Relaxed structures: Pnna GeAsSe(001) on I4/mmm Ca4P2O(001)

2 cells of GeAsSe(001) on 5 of Ca4P2O(001), with [010] along [2-10]; the film is strained by −1.6% and −1.6% in the plane and +1.8% along its normal. The learned potential PET-MAD placed the film on the substrate, for up to three pairs of terminations. DFT then relaxed up to 6 Å on each side of the interface, with the rest of the substrate held and the rest of the film rigid, and the same atoms of each slab alone.

The interface (32 As, 60 Ca, 32 Ge, 15 O, 30 P and 32 Se atoms), relaxed in r2SCAN+rVV10:
201
Lattice="4.4829 8.9659 0 -8.9659 4.4829 0 0 0 57.6" pbc="T T F"
Ca 0.003 0.005 6.724
Ca -4.48 4.488 6.724
Ca 0.002 4.488 6.724
Ca -4.48 8.971 6.724
Ca 0.003 8.971 6.724
P -2.247 2.239 7.173
P -6.73 6.722 7.173
P -2.247 6.722 7.173
P 2.236 6.722 7.173
P -2.247 11.205 7.173
Ca -0.003 2.241 9.237
Ca -6.727 4.482 9.234
O -4.484 4.481 9.193
Ca -2.244 4.482 9.234
O -0.001 4.481 9.193
Ca 2.239 4.482 9.234
Ca -4.486 6.724 9.237
Ca -0.003 6.724 9.237
O -4.484 8.964 9.193
Ca -2.244 8.965 9.234
O -0.001 8.964 9.193
Ca 2.239 8.965 9.234
O 4.482 8.964 9.193
Ca -4.486 11.207 9.237
Ca -0.003 11.207 9.237
P -2.241 2.241 11.294
P -6.724 6.724 11.294
P -2.241 6.724 11.294
P 2.241 6.724 11.294
P -2.241 11.207 11.294
Ca 0 0 11.853
Ca -4.483 4.483 11.853
Ca 0 4.483 11.853
Ca -4.483 8.966 11.853
Ca 0 8.966 11.853
Ca -2.241 2.241 14.157
Ca -6.724 6.724 14.157
Ca -2.241 6.724 14.157
Ca 2.241 6.724 14.157
Ca -2.241 11.207 14.157
P 0 0 14.716
P -4.483 4.483 14.716
P 0 4.483 14.716
P -4.483 8.966 14.716
P 0 8.966 14.716
Ca -4.483 2.241 16.757
O -2.241 2.241 16.757
Ca 0 2.241 16.757
Ca -6.724 4.483 16.757
Ca -2.241 4.483 16.757
Ca 2.241 4.483 16.757
O -6.724 6.724 16.757
Ca -4.483 6.724 16.757
O -2.241 6.724 16.757
Ca 0 6.724 16.757
O 2.241 6.724 16.757
Ca -2.242 8.966 16.757
Ca 2.241 8.966 16.757
Ca -4.483 11.207 16.757
O -2.241 11.207 16.757
P 0 0 18.798
P -4.483 4.483 18.798
P 0 4.483 18.798
P -4.483 8.966 18.798
P 0 8.966 18.798
Ca -2.241 2.241 19.357
Ca -6.724 6.724 19.357
Ca -2.241 6.724 19.357
Ca 2.241 6.724 19.357
Ca -2.241 11.207 19.357
Ca 0 0 21.661
Ca -4.483 4.483 21.661
Ca 0 4.483 21.661
Ca -4.483 8.966 21.661
Ca 0 8.966 21.661
P -2.241 2.241 22.22
P -6.724 6.724 22.22
P -2.241 6.724 22.22
P 2.241 6.724 22.22
P -2.241 11.207 22.22
Ca 0.001 11.201 24.247
Ca 0.009 2.239 24.288
O -8.963 4.481 24.332
Ca -6.73 4.474 24.25
O -4.486 4.479 24.29
Ca -2.242 4.492 24.268
O 0.004 4.486 24.328
Ca -4.49 6.72 24.264
Ca 0.004 6.737 24.269
Ca -6.719 8.971 24.279
O -4.484 8.957 24.333
Ca -2.239 8.958 24.288
O 0.005 8.971 24.276
Ca 2.247 8.968 24.275
Ca -4.485 11.2 24.309
P -2.246 2.291 26.286
P -6.714 6.688 26.291
P -2.247 6.714 26.305
P 2.22 6.768 26.258
P -2.216 11.17 26.267
Ca -4.542 4.453 26.785
Ca 0.005 4.522 26.796
Ca -8.93 4.478 26.874
Ca -4.471 8.865 26.881
Ca 0.04 9.007 26.867
Se -2.095 8.699 29.114
Se 2.168 9.858 29.131
Se -2.425 12.407 29.285
Se 2.455 6.255 29.438
As -3.313 4.466 29.595
As -0.993 5.196 29.65
As 1.105 2.285 29.695
As -5.532 7.474 29.725
Ge -2.244 10.495 30.712
Ge -3.075 2.412 30.866
Ge -1.306 7.255 30.895
Ge 2.303 8.16 30.861
Ge -7.63 4.788 31.15
Ge -4.44 5.897 31.248
Ge -5.758 9.385 31.26
Ge 0.066 3.76 31.358
As -0.357 10.531 32.303
As 0.369 8.173 32.392
As -3.94 10.425 32.509
Se -2.887 6.979 32.63
As 4.105 8.225 32.55
Se -1.534 2.623 32.654
Se -5.923 4.962 32.8
Se 1.524 4.713 32.935
Se 0.774 1.619 35.417
Se -3.708 3.86 35.417
Se -0.682 5.827 35.416
Se -5.165 8.069 35.416
As 1.89 9.373 35.649
As -2.593 11.615 35.649
As 2.679 7.039 35.652
As -1.804 9.28 35.652
Ge -2.196 4.844 36.922
Ge -6.679 7.086 36.922
Ge -0.891 1.395 37.095
Ge -5.374 3.637 37.095
Ge 0.978 6.053 37.098
Ge -3.505 8.294 37.098
Ge 0.044 9.328 37.27
Ge -4.439 11.57 37.27
As -1.123 3.341 38.55
As 1.216 4.106 38.547
As -5.606 5.583 38.55
As -3.267 6.347 38.547
Se 0.142 7.521 38.769
Se 4.428 8.895 38.769
Se -4.341 9.763 38.769
Se -0.055 11.136 38.769
Se 2.388 6.402 41.442
Se -2.095 8.643 41.442
Se 2.189 10.011 41.449
Se -2.294 12.252 41.449
As -3.361 4.457 41.672
As -1.021 5.229 41.672
As -7.844 6.698 41.672
As -5.504 7.47 41.672
Ge 2.284 8.203 42.948
Ge -2.199 10.444 42.948
Ge -3.132 2.51 43.125
Ge -7.615 4.751 43.125
Ge -1.263 7.178 43.119
Ge -5.746 9.419 43.119
Ge 0.047 3.721 43.294
Ge -4.435 5.963 43.294
As 0.439 8.159 44.569
As -4.043 10.4 44.569
As -0.354 10.492 44.571
As -4.837 12.734 44.571
Se -1.466 2.74 44.801
Se 1.561 4.706 44.8
Se -5.949 4.981 44.801
Se -2.922 6.947 44.8
Se 0.782 1.6 47.487
Se -3.7 3.842 47.487
Se -0.685 5.848 47.484
Se -5.168 8.09 47.484
As 2.678 7.038 47.755
As -1.805 9.279 47.755
As 1.896 9.378 47.751
As -2.587 11.62 47.751
Ge -2.193 4.847 48.977
Ge -6.676 7.088 48.977
Ge -0.87 1.39 49.178
Ge -5.353 3.631 49.178
Ge 0.964 6.059 49.181
Ge -3.519 8.3 49.181
Ge 0.049 9.327 49.368
Ge -4.434 11.569 49.368
As -1.124 3.346 50.608
As 1.218 4.099 50.608
As -5.607 5.588 50.608
As -3.264 6.341 50.608
Se 0.166 7.527 50.868
Se 4.41 8.888 50.866
Se -4.317 9.768 50.868
Se -0.073 11.129 50.866

The strained slab of Pnna GeAsSe(001) alone (32 As, 32 Ge and 32 Se atoms), relaxed in r2SCAN+rVV10:
96
Lattice="4.4829 8.9659 0 -8.9659 4.4829 0 0 0 34.56" pbc="T T F"
Se 2.412 6.371 6.53
Se -2.071 8.612 6.53
Se 2.178 10.003 6.53
Se -2.305 12.245 6.53
As -3.36 4.451 6.791
As -1.02 5.197 6.792
As -7.842 6.693 6.791
As -5.502 7.439 6.792
Ge 2.295 8.187 8.014
Ge -2.188 10.428 8.014
Ge -3.122 2.492 8.214
Ge -7.604 4.734 8.214
Ge -1.255 7.156 8.214
Ge -5.738 9.398 8.214
Ge 0.052 3.704 8.42
Ge -4.43 5.945 8.419
As 0.454 8.145 9.639
As -4.029 10.386 9.64
As -0.347 10.468 9.64
As -4.83 12.71 9.64
Se -1.467 2.7 9.902
Se 1.573 4.707 9.901
Se -5.95 4.941 9.902
Se -2.91 6.948 9.902
Se 0.782 1.596 12.59
Se -3.701 3.837 12.59
Se -0.674 5.804 12.589
Se -5.157 8.045 12.589
As 2.687 7.016 12.825
As -1.795 9.257 12.825
As 1.898 9.35 12.821
As -2.585 11.592 12.821
Ge -2.188 4.821 14.095
Ge -6.671 7.063 14.095
Ge -0.883 1.372 14.267
Ge -5.366 3.614 14.267
Ge 0.986 6.03 14.271
Ge -3.497 8.271 14.271
Ge 0.052 9.305 14.443
Ge -4.431 11.547 14.443
As -1.115 3.318 15.722
As 1.224 4.083 15.72
As -5.598 5.56 15.722
As -3.259 6.324 15.72
Se 0.15 7.498 15.942
Se 4.436 8.871 15.941
Se -4.333 9.74 15.942
Se -0.047 11.113 15.941
Se 2.396 6.379 18.615
Se -2.087 8.62 18.615
Se 2.197 9.988 18.622
Se -2.286 12.229 18.622
As -3.353 4.434 18.845
As -1.013 5.206 18.845
As -7.836 6.675 18.845
As -5.496 7.447 18.845
Ge 2.291 8.18 20.121
Ge -2.192 10.421 20.121
Ge -3.124 2.487 20.298
Ge -7.607 4.728 20.298
Ge -1.255 7.154 20.291
Ge -5.738 9.396 20.291
Ge 0.055 3.698 20.467
Ge -4.428 5.94 20.467
As 0.447 8.136 21.741
As -4.035 10.377 21.741
As -0.346 10.469 21.743
As -4.829 12.71 21.743
Se -1.458 2.716 21.974
Se 1.569 4.683 21.973
Se -5.941 4.958 21.974
Se -2.914 6.924 21.973
Se -3.692 3.818 24.66
Se -0.677 5.825 24.657
Se -8.175 6.06 24.66
Se -5.16 8.067 24.657
As 2.686 7.015 24.927
As -1.797 9.256 24.927
As 1.904 9.355 24.924
As -2.579 11.596 24.924
Ge -2.185 4.824 26.149
Ge -6.668 7.065 26.149
Ge -0.862 1.367 26.35
Ge -5.345 3.608 26.35
Ge 0.972 6.036 26.353
Ge -3.511 8.277 26.353
Ge 0.057 9.304 26.541
Ge -4.426 11.546 26.541
As -1.116 3.323 27.78
As 1.226 4.076 27.781
As -5.599 5.565 27.78
As -3.256 6.317 27.781
Se 0.174 7.503 28.041
Se 4.418 8.865 28.039
Se -4.309 9.745 28.041
Se -0.065 11.106 28.039
